Relaxed surfaces of Mg4Pt7Ga6 (Im-3m)

Miller indices refer to the conventional cell with roughly a = 8.3 Å. A slab's termination, or an adsorbate's site, needn't be the most stable one. Unless it was free, the lattice is the bulk crystal's, which may come from another functional.

A (111) slab (30 Ga, 20 Mg and 35 Pt atoms), relaxed in r2SCAN with the first 31 atoms held:
85
Lattice="11.5794 0 0 5.7897 10.028 0 0 0 25.237" pbc="T T F"
Pt 0 0 10.986
Ga 5.79 1.274 11.887
Ga 3.998 4.377 11.887
Ga 7.581 4.377 11.887
Mg 2.895 1.671 12.168
Mg 8.685 1.671 12.168
Pt 10.132 4.178 12.168
Pt 13.027 4.178 12.168
Mg 5.79 6.685 12.168
Pt 8.685 6.685 12.168
Mg 11.579 6.685 12.168
Pt 14.474 6.685 12.168
Pt 10.132 9.192 12.168
Pt 13.027 9.192 12.168
Ga 11.579 2.068 12.449
Ga 7.581 8.994 12.449
Ga 15.578 8.994 12.449
Pt 5.79 3.343 13.35
Ga 11.579 4.617 14.251
Ga 9.788 7.72 14.251
Ga 13.371 7.72 14.251
Mg 0 0 14.532
Pt 2.895 0 14.532
Mg 5.79 0 14.532
Pt 8.685 0 14.532
Pt 1.447 2.507 14.532
Pt 10.132 2.507 14.532
Mg 2.895 5.014 14.532
Mg 8.685 5.014 14.532
Pt 4.342 7.521 14.532
Pt 7.237 7.521 14.532
Mg 0 0 7.083
Ga 11.579 4.577 7.182
Ga 9.753 7.74 7.182
Ga 13.406 7.74 7.182
Pt 10.212 2.545 7.482
Pt 12.947 2.545 7.482
Pt 7.31 7.571 7.482
Pt 15.849 7.571 7.482
Pt 8.678 9.94 7.482
Pt 14.481 9.94 7.482
Mg 5.79 0.046 7.583
Mg 2.935 4.991 7.583
Mg 8.644 4.991 7.583
Ga 3.851 2.223 7.658
Ga 7.729 2.223 7.658
Ga 5.79 5.582 7.658
Pt 11.579 6.685 8.504
Ga 1.76 1.016 9.489
Ga 9.82 1.016 9.489
Ga 5.79 7.996 9.489
Mg 5.79 3.343 9.69
Pt 4.34 0.856 9.823
Pt 7.239 0.856 9.823
Pt 2.912 3.331 9.823
Pt 8.668 3.331 9.823
Pt 4.361 5.841 9.823
Pt 7.218 5.841 9.823
Mg 11.579 3.323 9.856
Mg 8.667 8.367 9.856
Mg 14.491 8.367 9.856
Ga 9.8 5.658 10.089
Ga 13.359 5.658 10.089
Ga 11.579 8.74 10.089
Ga 4.025 2.324 14.838
Ga 7.555 2.324 14.838
Ga 5.79 5.381 14.838
Pt 11.579 6.685 15.836
Ga 1.962 1.133 16.689
Ga 9.617 1.133 16.689
Ga 5.79 7.762 16.689
Mg 11.579 3.236 16.795
Mg 8.592 8.41 16.795
Mg 14.566 8.41 16.795
Pt 4.43 0.807 16.86
Pt 7.149 0.807 16.86
Pt 2.914 3.433 16.86
Pt 8.666 3.433 16.86
Pt 4.273 5.788 16.86
Pt 7.306 5.788 16.86
Ga 9.757 5.633 17.17
Ga 13.401 5.633 17.17
Ga 11.579 8.789 17.17
Mg 5.79 3.343 17.282
Pt 0 0 17.519

A (211) slab (24 Ga, 16 Mg and 28 Pt atoms), relaxed in r2SCAN:
68
Lattice="7.0909 0 0 0 11.5794 0 0 0 27.6907" pbc="T T F"
Mg 3.766 2.844 7.521
Ga 4.242 5.831 7.644
Ga 6.368 1.764 7.812
Ga 6.118 9.776 7.983
Pt 6.088 4.218 8.128
Pt 6.164 7.284 8.224
Mg 1.33 5.758 8.492
Pt 1.31 2.793 8.697
Pt 4.806 0.109 8.848
Mg 1.337 0.002 8.924
Pt 1.16 8.807 8.873
Pt 3.526 7.229 9.62
Pt 3.503 4.399 9.678
Ga 3.368 9.756 9.708
Ga 3.264 1.772 9.947
Ga 5.699 5.735 10.131
Mg 5.877 2.855 10.536
Mg 5.958 8.582 10.657
Ga 6.228 11.56 10.92
Ga 1.437 4.05 11.099
Ga 1.518 7.546 11.124
Pt 1.149 1.501 11.345
Pt 1.242 10.151 11.357
Pt 3.56 8.696 12.129
Pt 3.517 2.931 12.174
Mg 3.61 5.808 12.181
Pt 7.079 5.834 12.186
Mg 3.544 11.559 12.19
Pt 5.911 1.46 13.009
Pt 5.908 10.153 13.009
Ga 5.632 3.995 13.22
Ga 5.618 7.602 13.254
Ga 0.903 0.01 13.458
Mg 1.189 8.691 13.831
Mg 1.175 2.901 13.86
Ga 1.461 5.8 14.233
Ga 3.837 1.812 14.436
Ga 3.822 9.785 14.47
Pt 3.547 4.364 14.682
Pt 3.543 7.25 14.682
Pt 2.375 0.045 15.504
Mg 5.845 0.019 15.51
Mg 5.911 5.769 15.501
Pt 5.937 8.72 15.517
Pt 5.895 2.907 15.561
Pt 1.122 4.361 16.334
Pt 1.215 7.291 16.345
Ga 0.846 1.756 16.566
Ga 0.927 9.84 16.591
Ga 3.226 5.771 16.77
Mg 3.497 2.793 17.034
Mg 3.577 8.645 17.155
Ga 3.755 11.525 17.56
Ga 6.19 7.562 17.744
Ga 6.086 3.966 17.982
Pt 5.951 10.189 18.013
Pt 5.929 1.439 18.07
Pt 1.203 3.018 18.818
Mg 1.026 5.792 18.767
Pt 4.649 5.899 18.843
Pt 1.053 8.582 18.993
Mg 1.034 11.548 19.199
Pt 3.29 1.494 19.467
Pt 3.367 10.007 19.563
Ga 3.336 3.986 19.707
Ga 3.087 7.553 19.879
Ga 5.213 0.041 20.047
Mg 5.688 8.634 20.17

A (110) slab (12 Ga, 8 Mg and 14 Pt atoms), relaxed in r2SCAN with the first 15 atoms held:
34
Lattice="7.0909 0 0 -2.3636 6.6853 0 0 0 24.4519" pbc="T T F"
Pt 3.545 0 10.055
Mg 1.182 1.671 10.055
Pt -1.182 3.343 10.055
Mg 3.545 5.014 10.055
Ga 3.826 2.309 11.158
Ga 0.901 4.377 11.158
Pt 5.909 0.836 11.502
Pt -1.182 5.85 11.502
Mg 3.545 0 12.95
Ga 0.901 1.274 12.95
Mg -1.182 3.343 12.95
Pt 2.364 3.343 12.95
Ga 3.826 5.411 12.95
Pt 5.909 0.836 14.397
Pt -1.182 5.85 14.397
Ga 1.433 2.026 7.173
Ga 3.294 4.659 7.173
Pt 0 0 7.326
Mg 3.545 0 7.308
Mg -1.182 3.343 7.308
Pt 3.566 2.493 8.437
Pt 1.162 4.193 8.437
Ga 5.601 1.053 8.976
Ga -0.874 5.632 8.976
Ga 3.812 2.319 14.675
Ga 0.916 4.367 14.675
Pt 3.545 0 15.846
Pt -1.182 3.343 15.846
Mg 1.117 1.579 15.969
Mg 3.611 5.106 15.969
Ga 5.471 1.146 16.972
Ga -0.744 5.54 16.972
Pt 3.412 2.602 17.071
Pt 1.316 4.084 17.071

A (321) slab (30 Ga, 20 Mg and 35 Pt atoms), relaxed in r2SCAN with the first 33 atoms held:
85
Lattice="7.0909 0 0 -2.3636 17.6878 0 0 0 26.0957" pbc="T T F"
Ga 6.19 0.691 11.017
Pt 1.182 9.16 11.147
Pt -1.182 13.582 11.147
Ga 3.826 4.663 11.537
Pt 5.909 3.159 11.694
Mg 3.545 7.58 11.694
Pt 1.182 12.002 11.694
Mg -1.182 16.424 11.694
Pt 2.364 16.424 11.694
Ga 3.265 10.498 11.851
Pt 1.182 1.579 12.241
Pt 5.909 6.001 12.241
Ga 0.901 14.47 12.371
Ga -0.901 8.544 12.528
Mg 1.182 4.422 12.788
Mg 3.545 13.266 12.788
Ga 3.265 0.3 13.048
Ga -0.901 12.062 13.205
Pt 3.545 2.843 13.335
Pt 1.182 7.265 13.335
Ga 3.826 16.033 13.725
Mg 5.909 1.263 13.882
Pt 3.545 5.685 13.882
Mg 1.182 10.107 13.882
Pt 4.727 10.107 13.882
Pt -1.182 14.529 13.882
Ga 5.628 4.181 14.039
Pt 1.182 12.95 14.429
Pt -1.182 17.372 14.429
Ga 3.265 8.153 14.559
Ga 1.463 2.227 14.716
Mg 5.909 6.949 14.976
Mg 1.182 15.793 14.976
Ga -0.528 17.313 7.219
Pt 1.474 15.906 7.548
Mg 1.359 2.572 7.683
Pt 3.665 1.147 8.04
Pt 3.474 14.398 8.077
Mg 3.689 17.264 8.133
Ga 3.972 3.605 8.243
Ga -1.563 13.03 8.617
Mg 1.312 8.01 8.712
Ga 3.955 6.892 8.835
Pt 6.011 2.384 8.872
Pt -1.09 15.472 8.905
Ga 1.681 10.881 9.356
Mg 1.165 13.782 9.399
Pt 1.131 0.579 9.495
Pt 2.344 5.066 9.481
Mg 6.167 5.058 9.523
Pt 3.64 9.259 9.567
Ga 0.952 16.838 9.733
Pt 5.968 7.779 9.93
Pt 3.62 12.265 10.028
Ga 0.927 3.106 10.267
Mg -1.126 10.655 10.371
Ga 3.859 14.926 10.396
Mg 3.552 1.887 10.664
Ga 0.92 6.571 10.937
Ga 3.244 11.624 15.226
Ga 1.445 5.763 15.542
Pt 3.475 14.225 15.456
Pt 3.534 1.081 15.667
Ga -0.921 9.704 15.846
Mg -1.212 12.602 15.923
Pt -0.047 3.788 16.049
Mg 3.481 3.814 15.999
Pt 1.236 8.217 16.087
Ga -1.54 15.537 16.191
Pt 3.573 17.121 16.226
Pt 3.634 6.526 16.578
Pt 1.221 11.002 16.622
Ga 5.667 1.859 16.729
Mg 1.204 0.562 17.02
Ga 1.409 13.452 16.977
Ga 5.733 5.417 17.374
Mg 3.427 9.426 17.466
Pt 5.702 7.92 17.557
Ga 1.45 17.201 17.582
Pt 3.619 12.421 17.655
Pt -1.361 10.837 18.044
Mg 3.34 15.121 18.047
Pt 0.062 15.205 18.02
Ga 0.556 9.256 18.305
Ga -1.378 13.292 18.71
